Relaxed surfaces of ZrTi3C2 (P-3m1)

Miller indices refer to the conventional cell with roughly a = 6.3 Å, c = 5.1 Å. A slab's termination, or an adsorbate's site, needn't be the most stable one. Unless it was free, the lattice is the bulk crystal's, which may come from another functional.

A (0001) slab (8 C, 12 Ti and 4 Zr atoms, net moment 8.8 μB), relaxed in r2SCAN:
24
Lattice="6.2473 0 0 -3.1237 5.4104 0 0 0 22.8443" pbc="T T F"
Zr 0 3.607 7.575
Ti 1.576 0.91 7.796
Ti 4.671 0.91 7.796
Ti 3.124 3.591 7.796
C 0 0 8.858
C -1.554 2.71 8.875
C 1.554 2.71 8.875
C 0 5.401 8.875
Ti 0 1.79 10.034
Ti -1.574 4.515 10.034
Ti 1.574 4.515 10.034
Zr 3.124 1.803 10.259
Zr 0 3.607 12.585
Ti 1.55 0.895 12.811
Ti 4.697 0.895 12.811
Ti 3.124 3.62 12.811
C 0 0 13.986
C 3.124 0.009 13.969
C 1.57 2.7 13.969
C 4.677 2.7 13.969
Ti 0 1.82 15.048
Ti -1.548 4.501 15.048
Ti 1.548 4.501 15.048
Zr 3.124 1.803 15.269

A (0001) slab with H added as an adsorbate (8 C, 1 H, 12 Ti and 4 Zr atoms, net moment 7.8 μB), relaxed in r2SCAN with the first 12 atoms held:
25
Lattice="6.2473 0 0 -3.1237 5.4104 0 0 0 22.8443" pbc="T T F"
Zr 0 3.607 6.325
Ti 1.576 0.91 6.546
Ti 4.671 0.91 6.546
Ti 3.124 3.591 6.546
C 0 0 7.608
C -1.554 2.71 7.625
C 1.554 2.71 7.625
C 0 5.401 7.625
Ti 0 1.79 8.784
Ti -1.574 4.515 8.784
Ti 1.574 4.515 8.784
Zr 3.124 1.803 9.009
Zr -0.019 3.596 11.349
Ti 1.544 0.891 11.546
Ti 4.674 0.903 11.573
Ti 3.119 3.596 11.573
C 3.107 0.001 12.718
C 1.554 2.691 12.718
C 4.672 2.697 12.734
C 3.105 5.399 12.71
Ti 0.008 1.783 13.803
Ti -1.576 4.526 13.803
Ti 1.534 4.492 13.792
Zr 3.095 1.787 14.034
H 1.394 0.805 14.899

A (0001) slab with H added as an adsorbate (8 C, 1 H, 12 Ti and 4 Zr atoms, net moment 7.9 μB), relaxed in r2SCAN with the first 12 atoms held:
25
Lattice="6.2473 0 0 -3.1237 5.4104 0 0 0 22.8443" pbc="T T F"
Zr 0 3.607 6.325
Ti 1.576 0.91 6.546
Ti 4.671 0.91 6.546
Ti 3.124 3.591 6.546
C 0 0 7.608
C -1.554 2.71 7.625
C 1.554 2.71 7.625
C 0 5.401 7.625
Ti 0 1.79 8.784
Ti -1.574 4.515 8.784
Ti 1.574 4.515 8.784
Zr 3.124 1.803 9.009
Zr 0 3.607 11.316
Ti 1.534 0.886 11.57
Ti 4.714 0.885 11.571
Ti 3.124 3.639 11.57
C 3.125 0.014 12.7
C 1.574 2.698 12.7
C 4.674 2.697 12.7
C -3.122 5.41 12.754
Ti 0.001 1.862 13.802
Ti -1.511 4.479 13.8
Ti 1.512 4.479 13.802
Zr 3.123 1.804 14.004
H 0.001 3.607 14.795

A (0001) slab with OH added as an adsorbate (8 C, 1 H, 1 O, 12 Ti and 4 Zr atoms, net moment 7 μB), relaxed in r2SCAN with the first 12 atoms held:
26
Lattice="6.2473 0 0 -3.1237 5.4104 0 0 0 22.8443" pbc="T T F"
Zr 0 3.607 6.325
Ti 1.576 0.91 6.546
Ti 4.671 0.91 6.546
Ti 3.124 3.591 6.546
C 0 0 7.608
C -1.554 2.71 7.625
C 1.554 2.71 7.625
C 0 5.401 7.625
Ti 0 1.79 8.784
Ti -1.574 4.515 8.784
Ti 1.574 4.515 8.784
Zr 3.124 1.803 9.009
Zr 0 3.61 11.346
Ti 3.123 3.604 11.538
Ti 1.579 0.894 11.561
Ti 4.668 0.893 11.561
C 1.577 2.706 12.727
C 4.67 2.706 12.727
C 0 5.403 12.738
C 3.123 5.408 12.699
Ti 0 1.817 13.764
Ti -1.589 4.497 13.811
Ti 1.588 4.497 13.811
Zr 3.124 1.817 14.046
O 3.124 3.788 15.164
H 3.122 3.992 16.102

A (0001) slab with Ti3Zr beyond the crystal's formula (22 C, 36 Ti and 12 Zr atoms, net moment 15.1 μB), relaxed in r2SCAN:
70
Lattice="6.2473 0 0 0 10.8207 0 0 0 27.946" pbc="T T F"
Zr 0 3.611 7.573
Zr 3.124 9.062 7.655
Ti 1.516 0.922 7.79
Ti 4.731 0.922 7.79
Ti 3.124 3.596 7.801
Ti 1.553 6.367 7.826
Ti 4.695 6.367 7.826
Ti 0 9.038 7.851
C 0 0.016 8.911
C 1.563 2.719 8.869
C 4.684 2.719 8.869
C 0 5.418 8.87
C 3.124 5.426 8.867
C 1.572 8.147 8.925
C 4.675 8.147 8.925
Ti 0 1.814 10.038
Ti 1.57 4.507 10.026
Ti 4.677 4.507 10.026
Ti 3.124 7.222 10.052
Ti 1.468 9.932 10.137
Ti 4.779 9.932 10.137
Zr 3.124 1.784 10.256
Zr 0 7.226 10.288
Zr 0 3.609 12.609
Zr 3.124 9.013 12.615
Ti 1.568 0.9 12.831
Ti 4.679 0.9 12.831
Ti 3.124 3.589 12.823
Ti 1.564 6.318 12.85
Ti 4.683 6.318 12.85
Ti 0 9.022 12.841
C 0 0 13.973
C 3.124 0 13.973
C 1.562 2.703 13.964
C 4.685 2.703 13.964
C 0 5.41 13.973
C 3.124 5.41 13.973
C 1.562 8.117 13.982
C 4.685 8.117 13.982
Ti 0 1.799 15.106
Ti 1.564 4.503 15.096
Ti 4.683 4.503 15.096
Ti 3.124 7.231 15.123
Ti 1.568 9.921 15.115
Ti 4.679 9.921 15.115
Zr 3.124 1.808 15.331
Zr 0 7.211 15.337
Zr 0 3.595 17.658
Zr 3.124 9.037 17.69
Ti 1.468 0.889 17.809
Ti 4.779 0.889 17.809
Ti 3.124 3.598 17.894
Ti 1.57 6.314 17.92
Ti 4.677 6.314 17.92
Ti 0 9.007 17.908
C 1.572 2.673 19.021
C 4.675 2.673 19.021
C 0 10.804 19.035
C 0 5.403 19.076
C 3.124 5.395 19.079
C 1.563 8.102 19.077
C 4.684 8.102 19.077
Ti 0 1.783 20.095
Ti 1.553 4.453 20.121
Ti 4.695 4.453 20.121
Ti 3.124 7.225 20.145
Ti 1.516 9.898 20.156
Ti 4.731 9.898 20.156
Zr 3.124 1.759 20.291
Zr 0 7.21 20.373

A (0001) slab with Ti12Zr4 beyond the crystal's formula (4 C, 18 Ti and 6 Zr atoms), relaxed in r2SCAN:
28
Lattice="6.2473 0 0 -3.1237 5.4104 0 0 0 27.946" pbc="T T F"
Ti 1.426 0.824 8.045
Ti 4.821 0.824 8.045
Ti 3.124 3.763 8.045
Zr 0 3.607 8.1
Ti 0 1.699 10.226
Zr 3.124 1.803 10.202
Ti -1.653 4.561 10.226
Ti 1.653 4.561 10.226
Zr 0 3.607 12.611
Ti 1.564 0.903 12.833
Ti 4.684 0.903 12.833
Ti 3.124 3.605 12.833
C 0 0 13.973
C 3.124 0 13.973
C -1.562 2.705 13.973
C 1.562 2.705 13.973
Ti 0 1.806 15.113
Ti -1.56 4.508 15.113
Ti 1.56 4.508 15.113
Zr 3.124 1.803 15.335
Ti 1.471 0.849 17.72
Ti 4.776 0.849 17.72
Zr 0 3.607 17.744
Ti 3.124 3.712 17.72
Zr 3.124 1.803 19.846
Ti 0 1.647 19.901
Ti -1.697 4.587 19.901
Ti 1.697 4.587 19.901

A (0001) slab with Ti12Zr4 beyond the crystal's formula (4 C, 18 Ti and 6 Zr atoms, net moment 6.5 μB), relaxed in r2SCAN:
28
Lattice="6.2473 0 0 -3.1237 5.4104 0 0 0 27.946" pbc="T T F"
Ti 1.535 0.886 7.976
Ti 4.712 0.886 7.976
Ti 3.124 3.638 7.976
Zr 0 3.607 8.066
Ti 0 1.65 10.201
Zr 3.124 1.803 10.222
Ti -1.695 4.585 10.201
Ti 1.695 4.585 10.201
Zr 0 3.607 12.596
Ti 1.562 0.902 12.838
Ti 4.685 0.902 12.838
Ti 3.124 3.607 12.838
C 0 0 13.973
C 3.124 0 13.973
C -1.562 2.705 13.973
C 1.562 2.705 13.973
Ti 0 1.804 15.108
Ti -1.562 4.508 15.108
Ti 1.562 4.508 15.108
Zr 3.124 1.803 15.35
Ti 1.429 0.825 17.745
Ti 4.818 0.825 17.745
Zr 0 3.607 17.724
Ti 3.124 3.76 17.745
Zr 3.124 1.803 19.88
Ti 0 1.772 19.97
Ti -1.589 4.524 19.97
Ti 1.589 4.524 19.97
